Relaxed structures: I4/mmm RbAgO(110) on P63/mmc BN(0001)

2 cells of RbAgO(110) on 15 of BN(0001), with [1-1-1] along [11-20]; the film is strained by +3.2% and −2.7% in the plane and −0.1% along its normal. The learned potential PET-MAD placed the film on the substrate, for up to three pairs of terminations. DFT then relaxed up to 6 Å on each side of the interface, with the rest of the substrate held and the rest of the film rigid, and the same atoms of each slab alone.

The interface (24 Ag, 90 B, 90 N, 24 O and 24 Rb atoms), relaxed in r2SCAN+rVV10:
252
Lattice="-7.5069 0 0 3.7534 -10.8352 0 0 0 51.84" pbc="T T F"
N -2.486 -10.113 6.684
N 0.016 -10.113 6.684
N 2.519 -10.113 6.684
B -3.737 -9.39 6.684
B -1.235 -9.39 6.684
B 1.268 -9.39 6.684
N -3.737 -7.946 6.684
N -1.235 -7.946 6.684
N 1.268 -7.946 6.684
B -4.988 -7.223 6.684
B -2.486 -7.223 6.684
B 0.017 -7.223 6.684
N -4.988 -5.779 6.684
N -2.486 -5.779 6.684
N 0.016 -5.779 6.684
B -3.737 -5.056 6.684
B -1.235 -5.056 6.684
B 1.268 -5.056 6.684
N -6.239 -3.611 6.684
N -3.737 -3.611 6.684
N -1.235 -3.611 6.684
B -4.988 -2.889 6.684
B -2.486 -2.889 6.684
B 0.017 -2.889 6.684
N -4.988 -1.444 6.684
N -2.486 -1.444 6.684
N 0.016 -1.444 6.684
B -6.239 -0.722 6.684
B -3.737 -0.722 6.684
B -1.234 -0.722 6.684
B -2.512 -10.122 10.007
B -0.01 -10.122 10.007
B 2.493 -10.122 10.007
N -3.763 -9.4 10.007
N -1.261 -9.4 10.007
N 1.241 -9.4 10.007
B -3.763 -7.955 10.007
B -1.261 -7.955 10.007
B 1.242 -7.955 10.007
N -2.512 -7.233 10.007
N -0.01 -7.233 10.007
N 2.493 -7.233 10.007
B -5.014 -5.788 10.007
B -2.512 -5.788 10.007
B -0.01 -5.788 10.007
N -3.763 -5.066 10.007
N -1.261 -5.066 10.007
N 1.241 -5.066 10.007
B -3.763 -3.621 10.007
B -1.261 -3.621 10.007
B 1.242 -3.621 10.007
N -5.014 -2.898 10.007
N -2.512 -2.898 10.007
N -0.01 -2.898 10.007
B -5.014 -1.454 10.007
B -2.512 -1.454 10.007
B -0.01 -1.454 10.007
N -6.266 -0.732 10.007
N -3.763 -0.732 10.007
N -1.261 -0.732 10.007
N -2.502 -10.113 13.376
N 0 -10.113 13.376
N 2.502 -10.113 13.376
B -3.753 -9.39 13.376
B -1.251 -9.39 13.376
B 1.251 -9.39 13.376
N -3.753 -7.946 13.376
N -1.251 -7.946 13.376
N 1.251 -7.946 13.376
B -2.502 -7.223 13.376
B 0 -7.223 13.376
B 2.502 -7.223 13.376
N -5.005 -5.779 13.376
N -2.502 -5.779 13.376
N 0 -5.779 13.376
B -3.753 -5.056 13.376
B -1.251 -5.056 13.376
B 1.251 -5.056 13.376
N -3.753 -3.612 13.376
N -1.251 -3.612 13.376
N 1.251 -3.612 13.376
B -5.005 -2.889 13.376
B -2.502 -2.889 13.376
B 0 -2.889 13.376
N -5.005 -1.445 13.376
N -2.502 -1.445 13.376
N 0 -1.445 13.376
B -6.256 -0.722 13.376
B -3.753 -0.722 13.376
B -1.251 -0.722 13.376
B -2.502 -10.113 16.611
B 0 -10.113 16.611
B 2.502 -10.113 16.611
N -3.753 -9.39 16.611
N -1.251 -9.39 16.611
N 1.251 -9.39 16.611
B -3.753 -7.946 16.611
B -1.251 -7.946 16.611
B 1.251 -7.946 16.611
N -2.502 -7.223 16.611
N 0 -7.223 16.611
N 2.502 -7.223 16.611
B -5.005 -5.779 16.611
B -2.502 -5.779 16.611
B 0 -5.779 16.611
N -3.753 -5.056 16.611
N -1.251 -5.056 16.611
N 1.251 -5.056 16.611
B -3.753 -3.612 16.611
B -1.251 -3.612 16.611
B 1.251 -3.612 16.611
N -5.005 -2.889 16.611
N -2.502 -2.889 16.611
N 0 -2.889 16.611
B -5.005 -1.445 16.611
B -2.502 -1.445 16.611
B 0 -1.445 16.611
N -6.256 -0.722 16.611
N -3.753 -0.722 16.611
N -1.251 -0.722 16.611
N -2.51 -10.104 19.944
N -0.008 -10.104 19.944
N 2.495 -10.104 19.946
B -3.761 -9.382 19.945
B -1.259 -9.382 19.945
B 1.243 -9.382 19.945
N -3.761 -7.937 19.946
N -1.259 -7.937 19.946
N 1.244 -7.937 19.946
B -2.51 -7.215 19.944
B -0.008 -7.215 19.944
B 2.495 -7.215 19.945
N -5.012 -5.77 19.943
N -2.51 -5.77 19.943
N -0.008 -5.77 19.945
B -3.761 -5.048 19.944
B -1.259 -5.048 19.944
B 1.244 -5.048 19.944
N -3.761 -3.603 19.943
N -1.259 -3.603 19.944
N 1.243 -3.603 19.945
B -5.012 -2.881 19.943
B -2.51 -2.881 19.943
B -0.008 -2.881 19.943
N -5.012 -1.436 19.944
N -2.51 -1.436 19.945
N -0.008 -1.436 19.943
B -6.263 -0.714 19.945
B -3.761 -0.714 19.944
B -1.259 -0.714 19.944
N -3.787 -5.044 23.245
B -2.537 -1.43 23.235
N -6.29 -0.71 23.25
N -1.287 -0.71 23.245
B -2.535 -10.103 23.28
B -0.036 -10.099 23.292
B 2.469 -10.103 23.258
N -3.789 -9.377 23.283
N -1.286 -9.378 23.261
N 1.219 -9.377 23.283
B -3.787 -7.932 23.272
B -1.286 -7.938 23.253
B 1.219 -7.932 23.268
N -2.535 -7.211 23.283
N -0.035 -7.211 23.269
N 2.469 -7.212 23.269
B -5.037 -5.766 23.278
B -2.537 -5.763 23.272
B -0.033 -5.764 23.257
N -1.283 -5.044 23.258
N 1.217 -5.042 23.258
B -3.787 -3.603 23.264
B -1.287 -3.602 23.27
B 1.219 -3.6 23.253
N -5.038 -2.876 23.279
N -2.537 -2.875 23.261
N -0.034 -2.877 23.284
B -5.041 -1.429 23.269
B -0.033 -1.429 23.274
N -3.787 -0.71 23.27
Rb 2.395 -8.986 26.431
Rb -2.715 -1.745 26.447
Rb -0.85 -7.163 26.467
Rb 0.517 -3.585 26.468
Ag -2.035 -10.785 26.604
O -0.161 -9.956 26.623
O 1.713 -6.205 26.639
Ag -3.922 -5.371 26.616
O -2.05 -4.535 26.64
O -0.153 -0.784 26.626
Ag -0.153 -9.975 28.671
Ag 1.715 -6.196 28.684
Ag -2.042 -4.554 28.685
Ag -0.158 -0.774 28.672
Ag -2.032 -10.796 30.736
O -0.15 -9.986 30.719
O 1.712 -6.189 30.731
Ag -3.912 -5.38 30.748
O -2.03 -4.569 30.731
O -0.162 -0.77 30.72
Rb 2.469 -8.955 30.874
Rb -0.908 -7.219 30.875
Rb 0.593 -3.538 30.874
Rb -2.784 -1.801 30.875
Rb 0.03 -9.928 33.503
Rb 1.534 -6.245 33.504
Rb -1.846 -4.51 33.503
Rb -0.343 -0.828 33.504
O 2.652 -8.905 33.663
Ag -2.972 -8.085 33.654
O -1.086 -7.268 33.663
O 0.776 -3.488 33.663
Ag -4.849 -2.667 33.654
O -2.963 -1.85 33.663
Ag 2.636 -8.902 35.709
Ag -1.073 -7.274 35.707
Ag 0.76 -3.485 35.709
Ag -2.95 -1.857 35.707
O 2.65 -8.898 37.754
Ag -2.974 -8.083 37.764
O -1.088 -7.27 37.751
O 0.773 -3.48 37.754
Ag -4.85 -2.665 37.764
O -2.964 -1.853 37.751
Rb 0.031 -9.928 37.914
Rb 1.531 -6.246 37.913
Rb -1.846 -4.51 37.914
Rb -0.346 -0.829 37.913
Rb 2.472 -8.954 40.544
Rb -0.908 -7.219 40.543
Rb 0.595 -3.536 40.544
Rb -2.785 -1.801 40.543
Ag -2.034 -10.793 40.693
O -0.148 -9.976 40.703
O 1.714 -6.196 40.703
Ag -3.91 -5.376 40.693
O -2.025 -4.559 40.703
O -0.163 -0.779 40.703
Ag -0.138 -9.959 42.747
Ag 1.695 -6.199 42.749
Ag -2.015 -4.541 42.747
Ag -0.182 -0.781 42.749
Ag -2.044 -10.779 44.819
O -0.163 -9.948 44.79
O 1.709 -6.2 44.794
Ag -3.921 -5.362 44.819
O -2.04 -4.53 44.79
O -0.168 -0.782 44.794
Rb 2.381 -8.995 45.119
Rb -0.838 -7.156 45.114
Rb 0.505 -3.578 45.119
Rb -2.715 -1.738 45.114

The strained slab of I4/mmm RbAgO(110) alone (24 Ag, 24 O and 24 Rb atoms), relaxed in r2SCAN+rVV10:
72
Lattice="-7.5069 0 0 3.7534 -10.8352 0 0 0 32" pbc="T T F"
Rb 2.382 -8.997 6.654
Rb -0.835 -7.158 6.673
Rb 0.507 -3.579 6.666
Rb -2.71 -1.74 6.665
Ag -2.04 -10.784 6.904
O -0.167 -9.956 6.913
O 1.717 -6.197 6.914
Ag -3.918 -5.365 6.905
O -2.045 -4.537 6.914
O -0.16 -0.777 6.913
Ag -0.152 -9.975 8.96
Ag 1.713 -6.193 8.961
Ag -2.03 -4.556 8.961
Ag -0.165 -0.773 8.96
Ag -2.03 -10.8 11.022
O -0.147 -9.991 11.007
O 1.716 -6.191 11.007
Ag -3.907 -5.382 11.024
O -2.024 -4.573 11.007
O -0.161 -0.773 11.006
Rb 2.474 -8.958 11.162
Rb -0.903 -7.222 11.163
Rb 0.597 -3.54 11.162
Rb -2.78 -1.804 11.163
Rb 0.035 -9.931 13.792
Rb 1.538 -6.248 13.793
Rb -1.842 -4.513 13.792
Rb -0.339 -0.83 13.793
Ag -2.967 -8.088 13.942
Ag -4.844 -2.67 13.942
O 2.657 -8.908 13.952
O -1.082 -7.271 13.952
O 0.78 -3.491 13.952
O -2.958 -1.853 13.952
Ag 2.641 -8.905 15.998
Ag -1.069 -7.277 15.995
Ag 0.764 -3.487 15.998
Ag -2.945 -1.859 15.995
O 2.655 -8.901 18.043
O -1.083 -7.273 18.039
O 0.778 -3.483 18.043
O -2.96 -1.855 18.039
Ag -2.969 -8.085 18.053
Ag -4.846 -2.668 18.053
Rb 0.035 -9.93 18.203
Rb 1.536 -6.249 18.202
Rb -1.841 -4.513 18.203
Rb -0.341 -0.832 18.202
Rb 2.477 -8.957 20.832
Rb -0.903 -7.222 20.831
Rb 0.6 -3.539 20.832
Rb -2.78 -1.804 20.831
Ag -2.029 -10.796 20.982
O -0.143 -9.979 20.991
O 1.719 -6.199 20.992
Ag -3.906 -5.379 20.982
O -2.02 -4.562 20.991
O -0.158 -0.782 20.992
Ag -0.134 -9.962 23.036
Ag 1.7 -6.202 23.038
Ag -2.01 -4.544 23.036
Ag -0.177 -0.784 23.038
Ag -2.04 -10.782 25.107
O -0.158 -9.951 25.079
O 1.713 -6.202 25.083
Ag -3.916 -5.365 25.107
O -2.035 -4.533 25.079
O -0.163 -0.785 25.083
Rb 2.386 -8.998 25.407
Rb -0.833 -7.159 25.403
Rb 0.509 -3.581 25.407
Rb -2.71 -1.741 25.403
